Relaxed structures from a DFT study of one Cl2 molecule in organosilicate glass (SiCOH) with two methyl groups to three Si (modelled as Si27C18O45H54)

They can include metastable forms, forms that only their symmetry keeps from distorting, and reference structures, such as a clean host or a free molecule. Many lattices were held, and may come from another functional. Learned potentials proposed many of the starting structures, and made any amorphous part.

A cell of the film with one added Cl2 (18 C, 2 Cl, 54 H, 45 O and 27 Si atoms), relaxed in r2SCAN+rVV10:
146
Lattice="12.0142 -0.9735 0.2358 -0.9962 12.2226 0.3549 0.2379 0.334 12.0871" pbc="T T T"
O 0.613 5.983 0.283
H 1.177 8.829 0.482
Si 2.123 5.509 0.647
H 7.614 2.298 0.672
O 4.222 8.801 0.991
Cl 3.866 11.846 1.331
Si 11.283 5.308 1.393
H 10.029 9.702 1.369
H 9.231 11.264 1.597
Cl 4.227 1.276 1.88
O 8.107 5.995 1.894
H -0.553 8.661 1.854
C 9.801 10.482 2.103
O 10.903 3.965 2.228
O 2.294 5.497 2.246
C -0.525 7.681 2.342
O 5.866 7.283 2.388
H 10.744 10.925 2.436
Si 4.764 8.467 2.471
H 11.584 0.975 2.561
H 9.848 1.237 2.731
Si 7.362 6.981 2.92
H 0.417 7.6 2.895
H 1.582 9.822 2.974
O 8.178 8.359 3.067
O 5.425 9.796 3.1
C 10.812 1.357 3.236
H 10.682 6.676 3.317
O 3.547 8.004 3.422
H 3.38 2.866 3.475
H 7.365 3.627 3.453
Si 8.858 9.766 3.512
H 0.563 11.183 3.476
Si 11.12 3.131 3.61
H 7.705 1.911 3.747
Si 2.115 4.944 3.758
C 1.421 10.567 3.759
H 2.303 11.216 3.785
H 5.876 0.26 3.921
H 4.421 4.226 3.946
O 0.623 4.34 3.921
O 7.665 10.756 4.038
H 10.802 0.737 4.138
C 3.453 3.743 4.125
C 7.437 2.857 4.229
H 1.229 2.13 4.32
O 7.281 6.206 4.33
Si 6.13 10.379 4.449
H 0.838 0.446 4.696
H 6.446 2.732 4.677
O 10.112 3.682 4.755
O 2.257 6.211 4.77
O 9.85 9.47 4.764
Si 3.171 7.524 4.923
H 2.457 1.064 5.036
C 1.396 1.326 5.034
C 5.182 11.813 5.087
H 3.427 3.396 5.161
Si 1.172 9.762 5.394
H 6.755 0.171 5.457
Si 8.698 3.333 5.487
O -0.226 8.926 5.458
O 6.196 9.191 5.569
H 4.274 11.452 5.585
O 9.366 7.024 5.719
O 2.375 8.702 5.678
Si 7.977 6.21 5.795
O 4.5 7.199 5.793
Si 10.237 8.37 5.885
O 8.233 4.696 6.267
Si 5.713 7.988 6.53
O 8.891 2.152 6.57
O 1.167 10.862 6.576
H 7.904 11.229 6.595
Si 0.785 1.761 6.712
H 5.526 4.644 6.71
H 0.866 6.363 6.846
O 6.938 6.953 6.793
O 11.181 0.885 6.902
O 1.396 3.18 7.247
H 3.856 4.379 7.23
O 10.006 9.032 7.337
Si 9.649 1 7.437
H 5.047 3.082 7.394
C 4.901 4.167 7.469
H 2.508 6.169 7.484
C 7.8 11.609 7.615
C 1.446 6.062 7.721
O 1.238 0.582 7.756
H 6.735 11.673 7.862
O 5.262 8.539 7.981
Si 0.938 11.329 8.122
Si 1.045 4.374 8.312
H 10.984 6.318 8.26
H 8.263 10.873 8.278
H 3.231 12.071 8.339
H 1.225 6.754 8.543
O 11.483 3.307 8.906
Si 10.472 8.649 8.862
O -0.067 10.279 8.866
H 3.075 10.393 8.876
C 2.598 11.379 8.909
O 9.642 1.433 9.008
H 9.43 6.456 9.074
C 10.464 6.825 9.079
Si 5.356 4.708 9.166
O 5.177 6.312 9.379
O 6.889 4.275 9.464
Si 5.516 7.882 9.454
O 1.877 4.131 9.68
Si 10.392 2.596 9.871
O 7.047 8.142 9.892
O 9.406 9.364 9.861
H 2.583 11.721 9.944
H 10.923 6.5 10.018
H 2.262 1.345 10.095
O 9.331 3.745 10.267
O 4.435 3.945 10.271
O 4.524 8.634 10.487
H 6.901 11.075 10.693
Si 2.935 3.58 10.765
Si 7.832 4.064 10.764
Si 8.129 8.969 10.786
H 1.448 9.083 10.802
C 2.723 1.767 10.995
H 11.795 1.016 11.137
H 3.681 1.268 11.152
H 7.163 1.778 11.364
C 11.134 1.852 11.385
O 7.882 5.497 11.538
C 7.399 10.503 11.485
H 2.168 10.463 11.649
C 2.022 9.381 11.684
H 2.077 1.54 11.848
Si 3.619 8.489 11.825
C 7.205 2.744 11.88
H 8.178 11.143 11.908
H 10.339 1.471 12.037
H 11.705 2.594 11.954
O 8.669 7.976 11.964
O 3.405 6.902 12.105
H 6.198 2.982 12.232
O 2.655 4.363 12.171
H 6.659 10.287 12.262
O 10.36 5.96 12.387
Si 8.816 6.437 12.433

A cell of the film with one added Cl2 (18 C, 2 Cl, 54 H, 45 O and 27 Si atoms), relaxed in r2SCAN+rVV10:
146
Lattice="12.0142 -0.9735 0.2358 -0.9962 12.2226 0.3549 0.2379 0.334 12.0871" pbc="T T T"
H 1.55 1.521 0.208
H 7.744 1.758 0.289
H 1.29 9.072 0.31
C 7.631 2.838 0.412
O 0.577 6.449 0.53
Si 1.97 5.638 0.55
Cl 5.604 -0.276 0.687
H 3.242 1.792 0.657
H 6.656 3.025 0.875
O 4.278 8.731 0.939
H 8.405 3.184 1.107
H 10.02 9.696 1.441
Si 11.171 5.587 1.534
H 9.151 11.226 1.597
O 7.885 6.014 1.709
O 2.358 5.225 2.062
C 9.728 10.48 2.148
H 11.355 1.063 2.203
O 10.767 4.136 2.159
H -0.562 8.809 2.28
H 9.635 1.383 2.428
Si 4.656 8.449 2.467
H 10.633 10.969 2.518
O 5.764 7.284 2.569
C 10.613 1.428 2.918
C 11.27 6.821 2.883
Si 7.304 6.95 2.879
H 1.592 9.721 2.921
O 8.136 8.32 3.018
O 5.188 9.836 3.115
H 0.061 7.53 3.34
O 3.375 7.945 3.311
H 3.39 2.689 3.415
Si 11.003 3.147 3.439
H 7.255 3.667 3.39
H 0.7 11.175 3.402
H 10.346 6.825 3.467
Si 8.743 9.743 3.514
H 7.572 1.941 3.64
Si 2.064 4.771 3.596
O 0.536 4.239 3.693
C 1.503 10.492 3.691
H 2.44 11.06 3.696
H 10.594 0.748 3.776
H 5.76 0.252 3.961
H 1.032 1.943 3.983
H 4.325 4.071 4.006
O 7.502 10.697 3.994
C 7.333 2.883 4.147
C 3.357 3.558 4.077
O 7.417 6.094 4.234
H 0.588 0.292 4.445
Si 5.975 10.355 4.452
H 6.353 2.764 4.621
O 2.177 6.053 4.604
H 2.238 0.867 4.722
C 1.187 1.165 4.73
O 10.051 3.595 4.676
Si 3.056 7.385 4.802
O 9.676 9.474 4.817
H 3.229 3.218 5.108
C 5.086 11.813 5.126
Si 1.189 9.724 5.34
Si 8.622 3.29 5.4
O -0.281 9.037 5.425
H 6.698 0.175 5.459
O 6.034 9.132 5.534
O 4.415 7.069 5.636
O 2.253 8.52 5.614
Si 7.985 6.153 5.749
H 4.192 11.481 5.668
O 9.349 7.011 5.784
Si 10.175 8.393 5.908
O 8.237 4.644 6.24
Si 0.626 1.666 6.406
Si 5.595 7.859 6.43
O 8.719 2.075 6.46
O 1.345 10.817 6.521
H 7.79 11.153 6.499
O 11.034 0.882 6.606
O 6.853 6.864 6.657
O 1.318 3.05 6.931
H 4.927 4.782 6.975
H 1.237 6.185 7.156
Si 9.556 0.945 7.278
H 5.886 3.354 7.367
O 10.002 9.029 7.375
O 1 0.483 7.461
C 7.746 11.528 7.525
H 2.872 5.683 7.594
H 4.138 3.357 7.669
C 5.044 3.971 7.7
H 4.04 0.323 7.923
C 1.831 5.691 7.93
O 5.134 8.297 7.912
H 6.702 11.547 7.853
Si 0.934 11.386 7.997
H 8.292 10.809 8.143
Si 1.181 4.003 8.252
H 11.274 6.367 8.276
O 9.659 1.381 8.84
H 1.77 6.297 8.842
O 0.047 10.272 8.789
O 11.631 3.137 8.906
Si 10.577 8.64 8.861
C 2.489 11.811 8.875
H 9.675 6.36 9.025
H 3.135 10.94 9.024
C 10.669 6.818 9.072
Si 5.397 4.576 9.414
Si 5.614 7.8 9.392
H 3.283 0.044 9.492
O 1.983 3.259 9.467
O 5.468 6.2 9.5
O 7.141 8.276 9.648
Si 10.432 2.469 9.772
O 6.803 3.916 9.889
O 9.556 9.355 9.901
H 11.117 6.537 10.03
O 9.408 3.662 10.152
O 4.653 8.552 10.45
H 7.151 11.329 10.366
O 4.281 4.059 10.481
Si 8.137 9.099 10.648
H 1.607 9.271 10.636
Si 2.798 3.519 10.845
Si 8.046 4.089 10.909
H 11.711 0.793 11.032
Cl 5.874 0.92 10.985
O 8.127 5.685 11.229
C 7.408 10.68 11.207
C 11.062 1.637 11.289
H 3.088 1.1 11.362
C 2.185 9.524 11.529
H 2.469 10.579 11.465
O 2.035 4.673 11.706
Si 3.684 8.49 11.745
H 6.502 10.492 11.791
H 8.117 11.224 11.838
H 10.23 1.256 11.89
C 2.797 2.006 11.896
H 11.629 2.342 11.907
O 3.356 6.925 12.031
O 8.457 8.175 11.956
Si 8.771 6.643 12.339
O 10.355 6.358 12.467

A cell of the film with one added Cl2 (18 C, 2 Cl, 54 H, 45 O and 27 Si atoms), relaxed in r2SCAN+rVV10:
146
Lattice="12.0142 -0.9735 0.2358 -0.9962 12.2226 0.3549 0.2379 0.334 12.0871" pbc="T T T"
H 1.778 1.432 0.217
H 7.62 1.722 0.242
C 7.549 2.804 0.386
H 3.496 1.709 0.546
O 0.592 6.342 0.538
Si 2.006 5.574 0.616
H 6.569 3.024 0.824
O 4.081 8.851 0.95
H 8.315 3.106 1.111
H 9.936 9.743 1.406
Si 11.186 5.54 1.529
H 9.091 11.284 1.592
O 7.93 6.029 1.74
O 2.359 5.185 2.139
H -0.531 8.816 2.128
C 9.666 10.524 2.125
O 10.77 4.13 2.232
H 11.355 1.067 2.294
O 5.752 7.347 2.358
Si 4.611 8.49 2.428
H 9.636 1.4 2.495
H 10.584 10.994 2.488
C 11.283 6.857 2.796
Si 7.251 6.997 2.832
H 1.578 9.714 2.857
C 10.607 1.436 3.001
O 8.079 8.363 3.02
O 5.177 9.846 3.095
H 0.06 7.605 3.282
O 3.407 7.916 3.335
H 0.685 11.169 3.334
H 7.282 3.641 3.409
H 10.349 6.911 3.36
H 3.393 2.68 3.509
Si 11.003 3.154 3.52
Si 8.697 9.787 3.501
C 1.487 10.486 3.626
H 2.424 11.054 3.634
H 7.613 1.92 3.686
Si 2.065 4.759 3.68
O 0.532 4.245 3.785
H 5.727 0.302 3.91
H 10.57 0.754 3.856
H 1.008 1.96 4.013
O 7.465 10.741 4.001
H 4.318 4.06 4.119
C 7.354 2.864 4.176
C 3.351 3.546 4.176
O 7.242 6.171 4.217
Si 5.929 10.397 4.435
H 0.555 0.305 4.452
H 6.365 2.743 4.63
H 2.205 0.869 4.741
C 1.156 1.172 4.749
O 10.049 3.621 4.747
O 2.193 6.059 4.662
Si 3.063 7.399 4.833
O 9.658 9.517 4.785
C 5.021 11.855 5.08
H 3.211 3.199 5.203
Si 1.165 9.737 5.281
H 6.608 0.205 5.445
Si 8.607 3.322 5.446
O -0.305 9.047 5.362
O 5.978 9.204 5.55
O 9.315 7.02 5.633
O 2.233 8.548 5.595
H 4.107 11.52 5.586
Si 7.92 6.21 5.691
O 4.406 7.114 5.702
Si 10.146 8.392 5.836
O 8.165 4.706 6.201
Si 0.6 1.658 6.433
O 1.313 10.856 6.438
Si 5.588 7.932 6.466
H 7.711 11.24 6.531
O 11.011 0.91 6.639
O 8.713 2.16 6.565
O 6.872 6.963 6.664
H 4.969 4.817 6.93
O 1.319 3.02 6.98
H 1.257 6.167 7.182
Si 9.546 0.992 7.338
H 5.892 3.366 7.334
O 9.951 8.963 7.327
O 0.955 0.446 7.465
H 4.147 3.417 7.639
H 2.896 5.669 7.604
C 7.704 11.591 7.567
C 5.068 4.009 7.662
H 4.013 0.292 7.897
Si 0.91 11.354 7.941
H 6.67 11.621 7.926
C 1.86 5.675 7.951
O 5.157 8.37 7.958
H 11.237 6.273 8.176
H 8.254 10.847 8.151
Si 1.207 3.99 8.29
O 0.055 10.181 8.677
Si 10.58 8.556 8.786
C 2.465 11.759 8.824
O 9.693 1.391 8.908
H 1.805 6.283 8.862
H 9.65 6.293 8.949
H 3.114 10.885 8.94
O 11.663 3.147 8.963
C 10.654 6.732 8.982
Si 5.441 4.614 9.37
Si 5.63 7.841 9.43
O 2.021 3.254 9.5
O 5.541 6.234 9.469
O 7.13 8.36 9.73
Si 10.465 2.485 9.834
O 6.845 3.925 9.826
H 2.268 12.182 9.811
H 11.108 6.435 9.934
O 9.614 9.273 9.867
O 9.436 3.678 10.208
Cl 6.051 1.124 10.361
O 4.331 4.116 10.448
O 4.628 8.513 10.5
H 1.501 8.867 10.536
H 7.175 11.325 10.508
Si 8.224 9.107 10.681
Si 2.888 3.501 10.849
Si 8.04 4.085 10.91
H 11.745 0.826 11.122
H 3.248 1.077 11.24
H 2.194 10.365 11.164
O 8.089 5.676 11.262
C 7.708 10.759 11.276
C 11.103 1.681 11.363
C 2.025 9.311 11.388
H 8.608 11.328 11.528
C 2.989 1.953 11.836
O 2.128 4.597 11.783
Si 3.605 8.453 11.75
Cl 4.578 11.793 11.869
H 10.277 1.327 11.986
H 11.687 2.398 11.951
O 8.54 8.156 11.972
O 3.392 6.888 12.137
H 7.073 10.693 12.163
H 1.359 9.25 12.255
O 10.367 6.25 12.441
Si 8.796 6.614 12.352

A cell of the film with one added Cl2 (18 C, 2 Cl, 54 H, 45 O and 27 Si atoms), relaxed in r2SCAN+rVV10:
146
Lattice="12.0142 -0.9735 0.2358 -0.9962 12.2226 0.3549 0.2379 0.334 12.0871" pbc="T T T"
O 0.541 6.129 0.303
H 6.262 2.797 0.517
H 3.773 1.683 0.612
Si 2.009 5.523 0.619
H 7.967 2.521 0.907
O 4.09 8.789 0.965
Si 11.229 5.45 1.435
H 10.095 9.708 1.441
H 9.313 11.28 1.648
O 7.904 5.957 1.788
H -0.369 8.755 1.925
O 10.82 4.092 2.226
O 2.206 5.428 2.214
C 9.827 10.475 2.176
H 11.459 1.077 2.391
O 5.776 7.368 2.396
C -0.535 7.788 2.409
H 9.727 1.37 2.532
Si 4.633 8.51 2.451
H 10.75 10.894 2.587
Si 7.273 6.99 2.849
O 8.169 8.323 2.981
H 1.592 9.789 3.024
C 10.68 1.437 3.07
H 0.315 7.583 3.069
O 5.221 9.882 3.07
H 7.262 3.761 3.305
H 10.593 6.902 3.283
H 3.413 2.889 3.412
O 3.437 7.992 3.407
Si 8.783 9.737 3.499
H 0.651 11.218 3.476
H 7.565 2.032 3.562
Si 11.009 3.179 3.563
Si 2.018 4.909 3.741
H 5.837 0.348 3.845
C 1.475 10.57 3.781
H 2.393 11.169 3.779
H 10.633 0.763 3.93
O 0.51 4.337 3.904
O 7.546 10.71 3.939
H 1.213 2.089 4.005
C 7.295 2.97 4.06
C 3.367 3.72 4.121
H 4.312 4.274 4.051
O 7.234 6.217 4.259
H 0.673 0.455 4.413
Si 6.004 10.429 4.395
H 6.29 2.846 4.476
C 6.15 -0.296 4.672
O 9.974 3.687 4.702
H 2.31 0.963 4.836
C 1.275 1.305 4.755
O 2.167 6.177 4.76
O 9.684 9.461 4.827
Si 3.085 7.491 4.907
H 3.289 3.318 5.135
H 6.779 0.293 5.346
Si 8.526 3.366 5.373
Si 1.185 9.811 5.437
O -0.27 9.077 5.508
O 6.015 9.253 5.533
O 9.371 6.959 5.644
H 4.257 11.628 5.584
Si 7.931 6.229 5.721
O 4.441 7.159 5.74
O 2.301 8.653 5.701
Si 10.157 8.351 5.905
O 8.101 4.709 6.211
H 8.416 11.245 6.241
Si 0.589 1.781 6.392
O 8.61 2.143 6.428
O 11.078 1.327 6.479
Si 5.631 7.996 6.468
O 1.322 10.914 6.621
O 6.922 7.04 6.692
H 4.791 4.84 6.851
H 5.829 3.438 7.137
Si 9.611 1.083 7.155
O 1.452 2.942 7.153
C 8.098 11.576 7.233
O 0.567 0.417 7.296
H 1.271 6.087 7.335
H 7.022 11.426 7.313
O 9.846 8.877 7.394
C 4.994 4.018 7.543
H 4.112 3.368 7.563
H 2.915 5.676 7.823
O 5.173 8.456 7.954
H 8.583 10.921 7.961
Si 0.666 11.482 8.01
C 1.868 5.628 8.13
H 3.466 0.798 8.26
H 11.157 6.304 8.341
Si 1.264 3.92 8.454
O 9.679 1.401 8.749
O -0.09 10.247 8.745
Cl 6.353 0.927 8.939
Si 10.458 8.576 8.883
Cl 5.08 11.223 8.856
H 1.744 6.236 9.035
O 11.709 3.05 9.08
H 9.586 6.297 9.14
C 1.908 12.227 9.12
Si 5.454 4.605 9.233
C 10.578 6.764 9.15
O 5.515 6.225 9.33
Si 5.617 7.824 9.399
H 2.614 11.499 9.512
H 2.368 0.467 9.598
O 6.897 3.942 9.597
O 2.051 3.203 9.693
O 7.124 8.292 9.712
Si 10.433 2.371 9.814
O 9.503 9.348 9.947
H 11.059 6.501 10.097
O 9.426 3.569 10.243
O 4.422 4.119 10.389
H 1.617 9.052 10.442
O 4.636 8.46 10.506
Si 8.125 9.048 10.747
H 7.464 11.406 10.7
Si 7.967 3.953 10.82
Si 3.072 3.417 10.937
H 11.549 0.539 11.022
H 4.058 1.168 11.147
C 10.944 1.409 11.299
O 8.014 5.489 11.358
C 2.072 9.346 11.393
H 2.273 10.421 11.357
C 7.429 10.599 11.44
H 10.063 1.051 11.843
C 3.451 1.824 11.777
H 7.371 1.784 11.847
Si 3.614 8.422 11.76
H 6.39 10.463 11.759
H 11.53 2.04 11.977
O 2.381 4.402 12.037
O 8.471 8.017 11.96
H 2.535 1.289 12.05
O 3.356 6.852 12.095
C 7.464 2.821 12.186
H 1.332 9.176 12.181
H 8.012 10.912 12.311
O 10.321 6.167 12.441
Si 8.742 6.487 12.38

A cell of the film with one added Cl2 (18 C, 2 Cl, 54 H, 45 O and 27 Si atoms), relaxed in r2SCAN+rVV10:
146
Lattice="12.0142 -0.9735 0.2358 -0.9962 12.2226 0.3549 0.2379 0.334 12.0871" pbc="T T T"
Si 8.411 5.72 0.369
O 0.508 6.06 0.372
H 3.173 1.554 0.506
H 1.145 9.001 0.533
Si 2.033 5.552 0.552
H 7.845 9.729 0.662
O 4.198 8.818 0.912
Si 11.182 5.398 1.477
Cl 7.025 0.644 1.623
H 10.193 9.768 1.555
H 9.274 11.277 1.618
Cl 5.713 2.126 1.679
O 7.922 5.961 1.89
H -0.544 8.763 1.862
O 2.335 5.32 2.118
C 9.815 10.546 2.226
H 11.323 1.08 2.445
O 10.775 4.1 2.365
Si 4.644 8.527 2.427
O 5.804 7.4 2.458
C 11.409 6.827 2.614
H 10.673 11.058 2.67
H 9.616 1.393 2.755
Si 7.297 7.013 2.927
H 0.305 7.672 2.976
O 8.189 8.36 3.026
H 1.56 9.826 2.97
O 5.164 9.904 3.094
C 10.615 1.436 3.2
H 10.572 6.871 3.318
O 3.383 7.996 3.29
H 3.443 2.768 3.445
H 0.631 11.256 3.44
Si 8.752 9.806 3.537
H 7.466 3.524 3.588
Si 11.046 3.159 3.665
Si 2.103 4.831 3.652
C 1.44 10.59 3.744
O 0.61 4.232 3.816
H 2.368 11.173 3.77
O 7.49 10.78 3.914
H 4.404 4.161 3.969
H 5.688 0.31 4.144
H 10.64 0.753 4.055
H 7.738 1.836 4.057
H 1.158 1.979 4.075
C 3.44 3.651 4.09
O 7.256 6.243 4.343
C 7.496 2.832 4.438
Si 5.975 10.421 4.41
H 0.702 0.339 4.558
O 2.192 6.127 4.636
H 2.355 0.907 4.835
C 1.305 1.211 4.833
Si 3.048 7.475 4.791
H 6.492 2.792 4.872
O 10.168 3.683 4.932
O 9.615 9.588 4.898
H 3.358 3.321 5.13
C 5.064 11.798 5.217
O -0.353 9.069 5.393
Si 1.112 9.775 5.367
O 6.125 9.18 5.463
H 6.673 0.098 5.601
O 4.413 7.192 5.62
O 2.214 8.597 5.589
Si 8.738 3.396 5.667
H 4.203 11.371 5.748
Si 7.895 6.275 5.833
O 9.262 7.121 5.795
Si 10.123 8.471 5.95
O 8.218 4.79 6.346
Si 5.566 8.006 6.42
Si 0.736 1.744 6.494
O 1.205 10.801 6.611
O 11.136 0.938 6.67
H 5.233 4.807 6.734
H 7.747 11.346 6.728
O 6.782 6.987 6.778
O 8.902 2.308 6.857
O 1.408 3.152 6.971
H 1.315 6.291 7.087
H 5.848 3.303 7.426
H 2.99 5.847 7.43
O 9.985 9.06 7.443
Si 9.74 1.061 7.496
H 4.122 3.673 7.523
O 1.118 0.594 7.585
C 5.122 4.112 7.571
C 1.976 5.839 7.833
O 4.995 8.603 7.811
C 7.804 11.709 7.76
H 4.123 0.088 7.988
Si 0.895 11.396 8.101
H 11.521 6.458 8.184
H 6.787 11.805 8.156
Si 1.374 4.159 8.257
H 8.322 10.937 8.336
H 1.961 6.472 8.729
O -0.146 4.303 8.797
H 9.898 6.219 8.835
Si 10.544 8.588 8.915
O -0.082 10.385 8.933
C 2.51 11.629 8.941
C 10.831 6.777 8.973
H 3.054 10.685 9.045
O 10.059 1.399 9.056
Si 5.466 4.897 9.21
O 5.037 6.459 9.306
Si 5.335 8.041 9.305
O 2.278 3.458 9.416
H 7.142 1.854 9.519
O 7.056 4.807 9.524
O 6.876 8.41 9.6
Si 10.639 2.692 9.869
O 9.485 3.837 9.922
H 11.251 6.464 9.936
H 2.389 12.073 9.93
O 9.431 9.042 10.008
O 4.651 4.099 10.384
O 4.368 8.754 10.389
Si 7.968 3.888 10.502
C 7.273 2.182 10.559
Si 8.019 8.677 10.725
Si 3.177 3.519 10.762
H 1.329 9.259 10.851
H 7.935 1.461 11.041
H 6.299 2.151 11.048
H 4.095 1.248 11.097
H 2.338 1.294 11.317
H 7.757 11.032 11.303
H 11.846 1.304 11.487
C 3.271 1.836 11.51
O 8.167 7.286 11.548
C 11.148 2.146 11.552
C 1.955 9.528 11.707
H 2.151 10.603 11.66
O 2.466 4.507 11.839
Si 3.524 8.581 11.769
C 7.533 10.084 11.806
O 8.032 4.65 11.95
O 3.275 6.997 12.038
H 6.465 10.059 12.035
H 10.282 1.823 12.143
H 11.64 2.957 12.097
O 10.265 5.998 12.457

A cell of the film with one added Cl2 (18 C, 2 Cl, 54 H, 45 O and 27 Si atoms), relaxed in r2SCAN+rVV10:
146
Lattice="12.0142 -0.9735 0.2358 -0.9962 12.2226 0.3549 0.2379 0.334 12.0871" pbc="T T T"
Si 8.4 5.73 0.395
O 0.514 6.214 0.357
Si 2.017 5.648 0.541
H 3.201 1.802 0.62
H 1.184 9.107 0.578
H 7.898 9.813 0.615
O 4.243 8.908 0.946
Cl 5.475 0.572 1.29
Si 11.18 5.457 1.474
Cl 7.431 0.427 1.559
H 10.286 9.758 1.595
H 9.312 11.23 1.652
O 7.933 5.924 1.931
H -0.565 8.798 1.942
O 2.278 5.322 2.097
O 10.833 4.11 2.313
C 9.879 10.523 2.264
H 11.346 1.092 2.389
O 5.84 7.418 2.437
Si 4.703 8.568 2.448
H 9.641 1.439 2.682
C 11.369 6.848 2.662
H 10.716 11.068 2.706
Si 7.316 7.009 2.94
H 0.248 7.669 3.044
O 8.236 8.337 3.029
H 1.567 9.768 3.031
C 10.636 1.453 3.14
O 5.268 9.916 3.136
H 10.514 6.873 3.345
O 3.444 8.033 3.313
H 3.459 2.804 3.382
H 7.375 3.624 3.474
H 0.562 11.154 3.478
Si 11.051 3.175 3.627
Si 2.091 4.85 3.641
Si 8.84 9.751 3.577
C 1.407 10.538 3.791
H 2.303 11.17 3.808
H 7.628 1.914 3.861
H 4.392 4.196 3.948
O 0.594 4.266 3.854
H 10.634 0.763 3.988
H 1.174 1.972 4.042
O 7.611 10.727 4.029
H 5.787 0.295 4.12
C 3.436 3.668 4.053
C 7.405 2.893 4.29
O 7.238 6.271 4.369
H 0.711 0.331 4.52
Si 6.071 10.414 4.464
O 2.219 6.153 4.614
H 6.406 2.841 4.737
H 2.357 0.903 4.829
C 1.307 1.205 4.804
O 10.099 3.68 4.847
Si 3.099 7.482 4.802
O 9.74 9.481 4.902
H 3.355 3.311 5.083
C 5.188 11.832 5.228
Si 1.137 9.73 5.428
O -0.292 8.95 5.498
O 6.157 9.167 5.514
H 6.821 0.179 5.555
Si 8.658 3.369 5.55
O 4.456 7.165 5.632
O 2.291 8.6 5.632
O 9.288 7.04 5.826
H 4.343 11.44 5.809
Si 7.89 6.243 5.853
Si 10.176 8.371 5.992
O 8.165 4.731 6.313
Si 0.701 1.742 6.451
Si 5.59 7.988 6.453
O 11.111 0.995 6.585
O 8.794 2.208 6.676
H 5.177 4.846 6.744
O 1.212 10.779 6.655
H 7.855 11.208 6.707
O 6.804 6.967 6.822
O 1.406 3.12 6.963
H 1.309 6.265 7.076
Si 9.696 1.048 7.387
H 5.869 3.369 7.417
H 2.982 5.805 7.405
O 1.003 0.565 7.539
H 4.129 3.66 7.543
O 9.996 8.979 7.473
C 5.109 4.143 7.579
C 7.861 11.639 7.713
C 1.971 5.807 7.817
O 4.995 8.592 7.831
H 4.017 0.239 8.035
H -0.4 7.418 8.03
Si 0.847 11.413 8.117
H 6.831 11.692 8.081
Si 1.357 4.132 8.243
H 8.411 10.939 8.351
H 1.971 6.442 8.712
O 9.968 1.449 8.94
H 9.984 6.161 8.878
O 11.845 3.311 9
C 10.897 6.746 9.036
Si 10.559 8.545 8.955
O -0.091 10.385 8.968
C 2.425 11.761 8.988
H 3.019 10.855 9.14
Si 5.44 4.923 9.223
Si 5.326 8.055 9.335
O 2.247 3.427 9.415
O 4.995 6.478 9.352
H 7.036 1.907 9.535
O 7.029 4.847 9.545
O 6.875 8.396 9.617
Si 10.584 2.69 9.799
O 9.46 3.862 9.889
H 11.302 6.45 10.01
O 9.435 8.99 10.036
H 2.241 12.228 9.958
O 4.62 4.102 10.379
O 4.383 8.807 10.416
Si 7.954 3.915 10.499
C 7.235 2.223 10.567
Si 8.01 8.676 10.747
Si 3.129 3.581 10.764
H 1.369 9.381 10.896
H 7.903 1.481 11.008
H 6.289 2.215 11.108
H 3.934 1.289 11.222
H 7.756 11.051 11.229
H 11.734 1.217 11.388
C 11.062 2.079 11.471
H 2.214 1.471 11.615
O 8.116 7.309 11.615
C 3.191 1.965 11.653
O 2.407 4.65 11.747
H 2.213 10.705 11.717
Si 3.557 8.667 11.812
C 1.998 9.632 11.755
C 7.551 10.124 11.779
H 10.182 1.765 12.044
H 11.571 2.861 12.045
O 8.044 4.659 11.954
H 6.492 10.114 12.05
O 3.304 7.089 12.108
O 10.255 6.046 12.461
